Relaxed structures: Fm-3m ZrC(100) on Pbam Bi2Al4O9(100)

12 cells of ZrC(100) on 3 of Bi2Al4O9(100), with [011] along [01-1]; the film is strained by +4.8% and −0.9% in the plane and −0.7% along its normal. The learned potential PET-MAD placed the film on the substrate, for up to three pairs of terminations. DFT then relaxed up to 6 Å on each side of the interface, with the rest of the substrate held and the rest of the film rigid, and the same atoms of each slab alone.

The interface (60 Al, 30 Bi, 60 C, 135 O and 60 Zr atoms), relaxed in r2SCAN+rVV10:
345
Lattice="5.6766 8.1016 0 -11.3532 8.1016 0 0 0 46.08" pbc="T T F"
Bi 0.001 1.065 6.841
Bi -5.675 9.166 6.841
Bi 0.001 9.166 6.841
O -5.676 7.503 8.054
O 0.001 7.503 8.054
O -5.676 15.604 8.054
O -1.372 1.779 8.169
O -9.983 9.891 8.164
O -7.049 9.881 8.169
O -4.306 9.891 8.164
O -1.372 9.881 8.169
O 1.371 9.891 8.164
O -8.516 7.452 8.255
O -2.84 7.452 8.255
O 2.837 7.452 8.255
Al -2.839 2.262 8.937
Al -8.516 10.364 8.937
Al -2.839 10.364 8.937
Al -9.917 7.83 9.219
Al -7.113 7.832 9.215
Al -4.24 7.83 9.219
Al -1.436 7.832 9.215
Al 1.436 7.83 9.219
Al 4.241 7.832 9.215
O -2.839 3.84 9.559
O -8.516 11.942 9.559
O -2.839 11.942 9.559
O -0.001 0.478 10.291
O -5.678 8.58 10.291
O -0.001 8.58 10.291
O -8.52 9.054 10.259
O -2.843 9.054 10.259
O 2.834 9.054 10.259
O -7.126 6.402 10.361
O -4.228 6.399 10.36
O -1.449 6.402 10.361
O 1.448 6.399 10.36
O 4.227 6.402 10.361
O -4.228 14.501 10.36
Al -2.838 5.299 10.484
Al 2.839 5.299 10.484
Al -2.838 13.4 10.484
Bi 0 2.693 10.61
Bi -5.677 10.794 10.61
Bi 0 10.794 10.61
Bi -5.677 6.749 11.885
Bi -0.001 6.749 11.885
Bi -5.677 14.851 11.885
Al -8.516 9.42 12.03
Al -2.839 9.42 12.03
Al 2.837 9.42 12.03
O -5.676 4.592 12.072
O 0 4.592 12.072
O -5.677 12.694 12.072
O -1.408 2.356 12.206
O 1.406 2.356 12.208
O -2.839 4.758 12.153
O 2.838 4.758 12.153
O -7.085 10.458 12.206
O -4.27 10.458 12.208
O -1.408 10.458 12.206
O 1.406 10.458 12.208
O -2.839 12.86 12.153
Al -4.199 4.051 13.173
Al -1.477 4.051 13.173
Al 1.477 4.051 13.173
O -8.515 8.102 13.173
O -2.838 8.102 13.173
O 2.838 8.102 13.173
Al -7.154 12.152 13.173
Al -4.199 12.152 13.173
Al -1.477 12.152 13.173
O -7.098 5.721 14.147
O -4.256 5.721 14.147
O -1.421 5.721 14.147
O 1.421 5.721 14.147
O -7.098 13.822 14.147
O -4.256 13.822 14.147
O -2.838 3.345 14.231
O -8.515 11.447 14.231
O -2.838 11.447 14.231
O 0 3.497 14.275
Al -8.515 6.788 14.318
Al -2.838 6.788 14.318
Al 2.838 6.788 14.318
O -5.677 11.598 14.275
O 0 11.598 14.275
Bi 0 1.337 14.458
Bi -5.677 9.439 14.458
Bi 0 9.439 14.458
Bi -5.677 5.388 15.736
Bi 0 5.388 15.736
Bi -5.677 13.49 15.736
Al -2.838 2.737 15.876
O -5.677 7.547 15.919
O 0 7.547 15.919
Al -8.515 10.839 15.876
Al -2.838 10.839 15.876
O -5.677 15.649 15.919
O -1.421 1.67 16.047
O -8.515 7.396 15.963
O -2.838 7.396 15.963
O 2.838 7.396 15.963
O -9.932 9.771 16.047
O -7.098 9.771 16.047
O -4.256 9.771 16.047
O -1.421 9.771 16.047
O 1.421 9.771 16.047
O -2.838 4.051 17.021
O 2.838 4.051 17.021
Al -9.876 8.102 17.021
Al -7.154 8.102 17.021
Al -4.199 8.102 17.021
Al -1.477 8.102 17.021
Al 1.477 8.102 17.021
Al 4.199 8.102 17.021
O -2.838 12.152 17.021
O -7.098 6.432 17.995
O -4.256 6.432 17.995
O -1.421 6.432 17.995
O 1.421 6.432 17.995
O 4.256 6.432 17.995
O -4.256 14.533 17.995
O 0 0.554 18.123
O -5.677 8.656 18.123
O 0 8.656 18.123
O -8.515 8.807 18.078
O -2.838 8.807 18.078
O 2.838 8.807 18.078
Al -2.838 5.364 18.166
Al 2.838 5.364 18.166
Al -2.838 13.466 18.166
Bi 0 2.713 18.306
Bi -5.677 10.815 18.306
Bi 0 10.815 18.306
Bi -5.677 6.764 19.584
Bi 0 6.764 19.584
Bi -5.677 14.866 19.584
Al -8.515 9.415 19.724
Al -2.838 9.415 19.724
Al 2.838 9.415 19.724
O -5.677 4.605 19.767
O 0 4.605 19.767
O -2.838 4.757 19.811
O 2.838 4.757 19.811
O -5.677 12.707 19.767
O -2.838 12.858 19.811
O -1.421 2.381 19.895
O 1.421 2.381 19.895
O -7.098 10.482 19.895
O -4.256 10.482 19.895
O -1.421 10.482 19.895
O 1.421 10.482 19.895
Al -4.199 4.051 20.869
Al -1.477 4.051 20.869
Al 1.477 4.051 20.869
O -8.515 8.102 20.869
O -2.838 8.102 20.869
O 2.838 8.102 20.869
Al -7.154 12.152 20.869
Al -4.199 12.152 20.869
Al -1.477 12.152 20.869
O -4.274 5.741 21.848
O -1.4 5.744 21.836
O 1.402 5.736 21.793
O -4.29 13.846 21.785
O -2.833 3.348 21.878
O -7.107 5.768 21.86
O -8.508 11.44 21.875
O -2.838 11.447 21.913
O -7.086 13.849 21.855
O -0.007 3.513 21.978
Al -8.557 6.783 22.036
Al -2.838 6.776 21.994
Al 2.823 6.773 21.997
O -5.682 11.608 21.996
O -0.01 11.623 21.976
Bi 0.015 1.353 22.137
Bi -5.641 9.436 22.216
Bi -0.022 9.471 22.164
Bi -5.708 5.413 23.444
Bi 0.024 5.416 23.414
Bi -5.662 13.504 23.423
Al -2.781 2.797 23.531
Al -8.439 10.906 23.535
Al -2.818 10.907 23.593
O -1.444 1.643 23.665
O -2.806 7.179 23.748
O 0.049 7.639 23.723
O -7.117 9.735 23.725
O -1.428 9.798 23.73
O -9.881 9.879 23.664
O 1.463 9.866 23.669
O -5.633 15.747 23.701
O 2.723 7.132 23.769
O -5.667 7.625 23.774
O -4.205 9.795 23.753
O -8.697 7.084 23.85
O -8.274 12.367 24.427
O -2.668 4.235 24.471
O -2.79 12.37 24.521
Al 1.502 8.433 24.744
Al 4.308 8.309 24.831
Al -9.864 8.465 24.756
Al -7.05 8.325 24.939
Al -4.18 8.321 24.866
Al -1.38 8.324 24.856
Al -2.76 5.83 25.015
Al 2.876 5.82 25.078
Al -2.904 13.919 25.233
O 4.406 6.429 25.627
O -4.257 6.319 25.703
O -1.29 6.4 25.717
O -7.032 6.423 25.78
O -8.507 8.716 25.817
O -2.778 8.713 25.841
O 2.879 8.686 25.782
O 0.101 0.583 25.959
O 1.465 5.95 26.049
O 0.125 8.639 25.983
O -5.607 8.633 26.101
O -4.189 14.084 26.406
Bi 0.092 6.937 27.144
Bi -5.574 6.865 27.17
Bi -5.726 15.134 27.205
C -1.634 1.657 30.029
Zr 0.724 2.001 30.048
C -4.473 3.683 30.022
C 0.257 4.356 30.022
C -7.319 5.706 30.012
C -2.585 6.382 30.016
C 2.153 7.06 30.02
C -10.129 7.743 30.014
C -5.427 8.424 30.001
Zr -3.05 8.746 30.03
C -0.687 9.084 30.023
Zr 1.679 9.42 30.044
C -8.264 10.443 30.032
Zr -5.898 10.767 30.038
C -3.519 11.109 30.023
Zr -1.161 11.435 30.05
C -6.361 13.121 30.009
Zr -2.113 4.018 30.056
Zr 2.619 4.688 30.054
Zr -4.948 6.033 30.097
Zr -0.224 6.715 30.124
Zr 4.495 7.397 30.087
Zr -7.818 8.087 30.062
Zr -3.975 13.445 30.052
Zr -1.641 1.657 32.318
C 0.725 1.993 32.292
Zr -4.475 3.672 32.32
C -2.112 4.017 32.294
Zr 0.255 4.349 32.324
C 2.621 4.692 32.293
Zr -7.315 5.703 32.319
C -4.95 6.044 32.312
Zr -2.589 6.382 32.327
C -0.22 6.718 32.331
Zr 2.143 7.055 32.327
C 4.513 7.391 32.309
Zr -10.158 7.73 32.315
C -7.79 8.071 32.293
Zr -5.424 8.408 32.311
C -3.06 8.743 32.286
Zr -0.695 9.083 32.319
C 1.674 9.42 32.292
Zr -8.262 10.434 32.315
C -5.894 10.768 32.288
Zr -3.53 11.1 32.311
C -1.163 11.443 32.291
Zr -6.365 13.127 32.312
C -4 13.466 32.289
C -1.639 1.654 34.647
Zr 0.727 1.992 34.647
C -4.477 3.679 34.647
Zr -2.112 4.017 34.647
C 0.254 4.355 34.647
Zr 2.619 4.692 34.647
C -7.315 5.705 34.647
Zr -4.95 6.043 34.647
C -2.585 6.38 34.647
Zr -0.219 6.718 34.647
C 2.146 7.055 34.647
Zr 4.511 7.393 34.647
C -10.153 7.73 34.647
Zr -7.788 8.068 34.647
C -5.423 8.405 34.647
Zr -3.058 8.743 34.647
C -0.692 9.081 34.647
Zr 1.673 9.418 34.647
C -8.261 10.431 34.647
Zr -5.896 10.768 34.647
C -3.531 11.106 34.647
Zr -1.166 11.444 34.647
C -6.369 13.131 34.647
Zr -4.004 13.469 34.647
Zr -1.64 1.656 36.951
C 0.724 1.992 36.986
Zr -4.478 3.681 36.951
C -2.115 4.017 36.986
Zr 0.253 4.356 36.951
C 2.616 4.692 36.986
Zr -7.316 5.707 36.951
C -4.953 6.042 36.986
Zr -2.586 6.382 36.951
C -0.222 6.718 36.986
Zr 2.145 7.057 36.951
C 4.508 7.393 36.986
Zr -10.155 7.732 36.951
C -7.791 8.068 36.986
Zr -5.424 8.407 36.951
C -3.061 8.743 36.986
Zr -0.693 9.082 36.951
C 1.67 9.418 36.986
Zr -8.262 10.433 36.951
C -5.899 10.768 36.986
Zr -3.532 11.108 36.951
C -1.168 11.444 36.986
Zr -6.37 13.133 36.951
C -4.007 13.469 36.986
Zr 0.723 1.991 39.219
Zr -2.115 4.017 39.219
Zr 2.615 4.692 39.219
Zr -4.953 6.042 39.219
Zr -0.223 6.717 39.219
Zr 4.508 7.392 39.219
Zr -7.792 8.068 39.219
Zr -3.061 8.743 39.219
Zr 1.669 9.418 39.219
Zr -5.9 10.768 39.219
Zr -1.169 11.443 39.219
Zr -4.007 13.469 39.219
C -1.638 1.655 39.287
C -4.476 3.68 39.287
C 0.255 4.355 39.287
C -7.314 5.705 39.287
C -2.584 6.38 39.287
C 2.147 7.056 39.287
C -10.153 7.731 39.287
C -5.422 8.406 39.287
C -0.692 9.081 39.287
C -8.26 10.431 39.287
C -3.53 11.106 39.287
C -6.368 13.132 39.287

The strained slab of Fm-3m ZrC(100) alone (60 C and 60 Zr atoms), relaxed in r2SCAN+rVV10:
120
Lattice="5.6766 8.1016 0 -11.3532 8.1016 0 0 0 22.4" pbc="T T F"
C -1.645 1.648 6.569
Zr 0.718 1.985 6.622
C -4.483 3.673 6.569
Zr -2.121 4.011 6.622
C 0.247 4.348 6.569
Zr 2.61 4.686 6.622
C -7.322 5.698 6.569
Zr -4.959 6.036 6.622
C -2.591 6.374 6.569
Zr -0.228 6.711 6.622
C 2.139 7.049 6.569
Zr 4.502 7.386 6.622
C -10.16 7.724 6.569
Zr -7.797 8.062 6.622
C -5.43 8.399 6.569
Zr -3.067 8.737 6.622
C -0.699 9.074 6.569
Zr 1.664 9.412 6.622
C -8.268 10.424 6.569
Zr -5.905 10.762 6.622
C -3.537 11.1 6.569
Zr -1.174 11.437 6.622
C -6.376 13.125 6.569
Zr -4.013 13.463 6.622
Zr -1.647 1.648 8.876
C 0.719 1.986 8.851
Zr -4.485 3.674 8.876
C -2.12 4.011 8.851
Zr 0.246 4.349 8.876
C 2.611 4.686 8.851
Zr -7.323 5.699 8.876
C -4.958 6.036 8.851
Zr -2.593 6.374 8.876
C -0.227 6.711 8.851
Zr 2.138 7.049 8.876
C 4.503 7.387 8.851
Zr -10.161 7.724 8.876
C -7.796 8.062 8.851
Zr -5.431 8.399 8.876
C -3.066 8.737 8.851
Zr -0.7 9.075 8.876
C 1.665 9.412 8.851
Zr -8.269 10.425 8.876
C -5.904 10.762 8.851
Zr -3.539 11.1 8.876
C -1.174 11.437 8.851
Zr -6.377 13.125 8.876
C -4.012 13.463 8.851
C -1.646 1.648 11.201
Zr 0.719 1.986 11.201
C -4.485 3.674 11.201
Zr -2.119 4.011 11.201
C 0.246 4.349 11.201
Zr 2.611 4.686 11.201
C -7.323 5.699 11.201
Zr -4.958 6.037 11.201
C -2.593 6.374 11.201
Zr -0.227 6.712 11.201
C 2.138 7.049 11.201
Zr 4.503 7.387 11.201
C -10.161 7.724 11.201
Zr -7.796 8.062 11.201
C -5.431 8.399 11.201
Zr -3.066 8.737 11.201
C -0.7 9.075 11.201
Zr 1.665 9.412 11.201
C -8.269 10.425 11.201
Zr -5.904 10.762 11.201
C -3.539 11.1 11.201
Zr -1.173 11.438 11.201
C -6.377 13.125 11.201
Zr -4.012 13.463 11.201
Zr -1.647 1.65 13.505
C 0.716 1.986 13.54
Zr -4.486 3.675 13.505
C -2.122 4.011 13.54
Zr 0.245 4.35 13.505
C 2.608 4.686 13.54
Zr -7.324 5.701 13.505
C -4.961 6.036 13.54
Zr -2.593 6.376 13.505
C -0.23 6.712 13.54
Zr 2.137 7.051 13.505
C 4.5 7.387 13.54
Zr -10.162 7.726 13.505
C -7.799 8.062 13.54
Zr -5.432 8.401 13.505
C -3.068 8.737 13.54
Zr -0.701 9.076 13.505
C 1.662 9.412 13.54
Zr -8.27 10.427 13.505
C -5.907 10.762 13.54
Zr -3.539 11.102 13.505
C -1.176 11.438 13.54
Zr -6.378 13.127 13.505
C -4.015 13.463 13.54
C -1.646 1.649 15.841
Zr 0.716 1.985 15.773
C -4.484 3.674 15.841
Zr -2.123 4.011 15.773
C 0.247 4.349 15.841
Zr 2.608 4.686 15.773
C -7.322 5.699 15.841
Zr -4.961 6.036 15.773
C -2.592 6.374 15.841
Zr -0.231 6.711 15.773
C 2.139 7.05 15.841
Zr 4.5 7.386 15.773
C -10.16 7.725 15.841
Zr -7.8 8.062 15.773
C -5.43 8.4 15.841
Zr -3.069 8.737 15.773
C -0.699 9.075 15.841
Zr 1.662 9.412 15.773
C -8.268 10.425 15.841
Zr -5.907 10.762 15.773
C -3.538 11.1 15.841
Zr -1.177 11.437 15.773
C -6.376 13.126 15.841
Zr -4.015 13.463 15.773
